Relaxed surfaces of MoPdCu2Te4 (P-42m)

Miller indices refer to the conventional cell with roughly a = 5.8 Å, c = 5.9 Å. A slab's termination, or an adsorbate's site, needn't be the most stable one. Unless it was free, the lattice is the bulk crystal's, which may come from another functional.

A (100) slab (12 Cu, 6 Mo, 6 Pd and 24 Te atoms), relaxed in r2SCAN:
48
Lattice="6.0545 0 0 0 11.7796 0 0 0 32.2495" pbc="T T F"
Cu 0 0 7.652
Te 4.61 4.44 8.682
Te 1.445 7.34 8.682
Te 1.524 1.587 8.751
Te 4.53 10.193 8.751
Pd 3.027 0 10.227
Cu 6.01 2.985 10.249
Mo 0 5.89 10.239
Pd 3.027 5.89 10.207
Cu 0.045 8.794 10.249
Mo 0 0 10.271
Te 4.547 1.511 11.752
Te 1.513 4.373 11.754
Te 4.541 7.406 11.754
Te 1.508 10.269 11.752
Cu 0 0 13.183
Cu 0 5.89 13.175
Te 1.499 1.521 14.608
Te 4.555 4.386 14.617
Te 1.499 7.394 14.617
Te 4.556 10.258 14.608
Mo 0 0 16.117
Pd 3.027 0 16.113
Cu 6.049 2.945 16.125
Mo 0 5.89 16.132
Pd 3.027 5.89 16.136
Cu 0.006 8.835 16.125
Te 4.555 1.504 17.633
Te 1.499 4.369 17.641
Te 4.556 7.411 17.641
Te 1.499 10.276 17.633
Cu 0 0 19.074
Cu 0 5.89 19.066
Te 1.513 1.517 20.495
Te 4.547 4.379 20.498
Te 1.508 7.401 20.498
Te 4.541 10.263 20.495
Mo 0 0 22.01
Pd 3.027 0 22.042
Cu 6.01 2.904 22.001
Mo 0 5.89 21.978
Pd 3.027 5.89 22.022
Cu 0.045 8.875 22.001
Te 1.524 4.303 23.498
Te 4.53 7.477 23.498
Te 4.61 1.45 23.567
Te 1.445 10.329 23.567
Cu 0 5.89 24.597

A (100) slab (6 Cu, 3 Mo, 3 Pd and 12 Te atoms), relaxed in r2SCAN with the first 11 atoms held:
24
Lattice="5.8898 0 0 0 6.0545 0 0 0 30.8167" pbc="T T F"
Te 1.512 1.499 11.747
Te 4.378 4.556 11.747
Cu 0 0 13.18
Te 4.378 1.499 14.613
Te 1.512 4.556 14.613
Mo 0 0 16.125
Cu 2.945 0 16.125
Pd 0 3.027 16.125
Te 1.512 1.499 17.637
Te 4.378 4.556 17.637
Cu 0 0 19.07
Cu 0 0 7.6
Te 4.334 1.537 8.694
Te 1.556 4.517 8.694
Cu 2.945 0 10.219
Pd 0 3.027 10.217
Mo 0 0 10.253
Te 4.372 1.515 20.486
Te 1.518 4.539 20.486
Mo 0 0 21.987
Cu 2.945 0 22.006
Pd 0 3.027 22.036
Te 1.454 1.427 23.539
Te 4.435 4.628 23.539

A (001) slab (6 Cu, 3 Mo, 3 Pd and 12 Te atoms), relaxed in r2SCAN with the first 11 atoms held:
24
Lattice="5.8898 0 0 0 5.8898 0 0 0 31.2152" pbc="T T F"
Pd 0 0 11.816
Te 4.378 1.512 13.345
Te 1.512 4.378 13.345
Mo 0 0 14.843
Cu 2.945 0 14.843
Cu 0 2.945 14.843
Te 1.512 1.512 16.342
Te 4.378 4.378 16.342
Pd 0 0 17.871
Te 4.378 1.512 19.399
Te 1.512 4.378 19.399
Te 4.439 1.451 7.275
Te 1.451 4.439 7.275
Mo 0 0 8.823
Cu 2.945 0 8.784
Cu 0 2.945 8.784
Te 1.522 1.522 10.3
Te 4.368 4.368 10.3
Mo 0 0 20.901
Cu 2.945 0 20.902
Cu 0 2.945 20.902
Te 1.54 1.54 22.393
Te 4.35 4.35 22.393
Pd 0 0 23.691

A (111) slab (6 Cu, 3 Mo, 3 Pd and 12 Te atoms), relaxed in r2SCAN with the first 8 atoms held:
24
Lattice="8.3295 0 0 4.1647 7.3486 0 0 0 23.1583" pbc="T T F"
Pd 4.165 0.134 10.721
Cu 6.247 3.808 10.721
Cu 10.412 3.808 10.721
Te 4.165 5.075 11.524
Te 2.026 1.393 11.587
Te 6.303 1.393 11.587
Te 8.329 5.011 11.617
Mo 4.165 2.628 12.437
Te 4.165 7.28 6.79
Pd 8.329 2.357 7.73
Cu 6.192 6.178 7.686
Cu 10.467 6.178 7.686
Te 4.165 0.096 8.068
Te 2.132 3.715 8.162
Te 6.197 3.715 8.162
Mo 8.329 4.99 9.009
Cu 2.094 1.444 14.153
Cu 6.235 1.444 14.153
Pd 4.165 5.148 14.159
Te 4.165 2.665 15.046
Te 8.329 2.696 14.997
Te 6.308 6.39 15.101
Te 10.351 6.39 15.101
Mo 8.329 0.246 15.718

A (211) slab (10 Cu, 5 Mo, 5 Pd and 20 Te atoms), relaxed in r2SCAN with the first 16 atoms held:
40
Lattice="8.4467 0 0 -0.2329 10.2948 0 0 0 25.5468" pbc="T T F"
Cu 4.34 1.592 10.968
Mo 0 6.739 10.968
Te 4.127 9.321 11.011
Te -0.02 9.351 10.99
Te 6.469 2.443 12.121
Te 2.211 2.38 12.165
Pd 2.17 5.008 12.175
Cu 6.393 5.008 12.175
Mo 4.34 3.277 13.383
Te 0.02 5.858 13.426
Te 4.32 5.888 13.405
Cu 0 8.424 13.383
Te 2.129 9.276 14.536
Cu 2.286 1.545 14.591
Pd 6.51 1.545 14.591
Te 6.318 9.212 14.58
Te 8.329 2.988 7.102
Te 6.064 9.358 7.228
Te 1.86 9.698 7.404
Cu 6.483 1.491 7.727
Pd 2.065 1.908 7.992
Mo 4.085 10.285 8.583
Te 4.456 2.61 8.662
Cu 0.078 4.719 8.894
Te 6.375 5.806 9.709
Te 2.138 5.939 9.691
Pd 6.279 8.458 9.708
Cu 2.03 8.559 9.699
Te 4.356 2.401 15.845
Te 0.214 2.487 15.76
Cu 4.352 4.967 15.803
Mo -0.003 10.102 15.778
Te 2.206 5.744 17.044
Pd 2.163 8.413 17.017
Cu 6.389 8.384 17.011
Te 6.479 5.778 17.067
Cu 0.231 1.329 17.923
Mo 4.315 6.745 18.028
Te 0.013 9.194 18.293
Te 4.327 9.266 18.31
